Relaxed structures: InP/Al0.125Ga0.875As0.1875Sb0.8125 on InP(001)

Each layer is strained to the substrate's lattice, and an alloy is one quasirandom cell.

A superlattice of the two layers (Al4As5Ga20In24P24Sb19), relaxed in r2SCAN:
96
Lattice="8.3226 0 0 0 8.3226 0 0 0 36.134" pbc="T T T"
In 8.32 0.004 0.613
In 8.32 4.157 0.613
In 4.164 4.178 0.781
In 4.164 8.305 0.776
P 2.037 4.167 2.167
P 6.286 4.165 2.171
P 2.039 8.316 2.165
P 6.285 8.319 2.17
In 2.059 2.08 3.639
In 6.265 2.08 3.645
In 2.054 6.242 3.651
In 6.27 6.242 3.652
P 0.002 2.08 5.14
P 4.161 2.08 5.093
P 4.162 6.242 5.096
P 0.001 6.242 5.152
In 0.001 0.003 6.612
In 4.162 0 6.578
In 0.001 4.158 6.612
In 4.162 4.161 6.578
P 2.09 0.001 8.069
P 6.235 0.001 8.069
P 2.089 4.16 8.069
P 6.235 4.16 8.069
In 2.084 2.08 9.545
In 6.24 2.08 9.545
In 2.082 6.242 9.542
In 6.242 6.242 9.542
P 0.001 2.08 11.019
P 4.162 2.08 11.018
P 0.001 6.242 11.02
P 4.162 6.243 11.013
In 0.001 0 12.499
In 0.001 4.16 12.498
In 4.161 4.163 12.483
In 4.161 8.321 12.487
P 2.089 -0.001 13.969
P 2.09 4.162 13.965
P 6.233 4.162 13.963
P 6.235 8.321 13.967
In 2.102 2.083 15.439
In 6.221 2.083 15.435
In 2.097 6.239 15.441
In 6.227 6.239 15.44
P 8.32 2.086 16.896
P 0 6.236 16.901
P 4.164 2.08 16.962
P 4.163 6.242 16.961
Al 0 0 18.113
Ga -0.001 4.157 18.155
Ga 4.163 4.162 18.232
Ga 4.164 8.322 18.242
Sb 2.044 4.167 19.769
Sb 6.279 4.165 19.775
Sb 2.035 8.317 19.764
Sb 6.29 8.318 19.77
Ga 1.98 2.079 21.331
Ga 6.344 2.078 21.339
Al 1.976 6.246 21.373
Ga 6.331 6.244 21.357
As 0.002 2.08 22.805
Sb 4.161 2.08 22.8
As 8.313 6.242 22.822
Sb 4.168 6.242 22.862
Ga 8.321 0.004 24.205
Ga 8.321 4.157 24.204
Ga 4.165 0.031 24.394
Ga 4.165 4.13 24.39
Sb 2.03 0.021 25.874
Sb 6.295 0.024 25.878
Sb 2.032 4.14 25.869
Sb 6.293 4.137 25.873
Ga 2.069 6.239 27.409
Ga 6.254 6.239 27.408
Ga 1.977 2.084 27.491
Ga 6.345 2.084 27.494
Sb 4.162 2.08 28.986
As 8.322 2.09 28.959
Sb -0.001 6.237 28.973
Sb 4.162 6.243 28.985
Al 8.321 0.118 30.42
Ga 8.32 4.061 30.433
Ga 4.162 0.004 30.58
Ga 4.161 4.157 30.575
Sb 2.023 0.018 32.083
Sb 6.296 0.021 32.089
Sb 2.023 4.144 32.078
Sb 6.296 4.139 32.084
Ga 6.362 6.24 33.65
Ga 1.986 2.082 33.682
Ga 6.334 2.081 33.695
Al 1.941 6.242 33.668
As 0.002 2.081 35.134
Sb 4.158 2.083 35.143
Sb 4.164 6.238 35.086
As 8.312 6.242 35.141
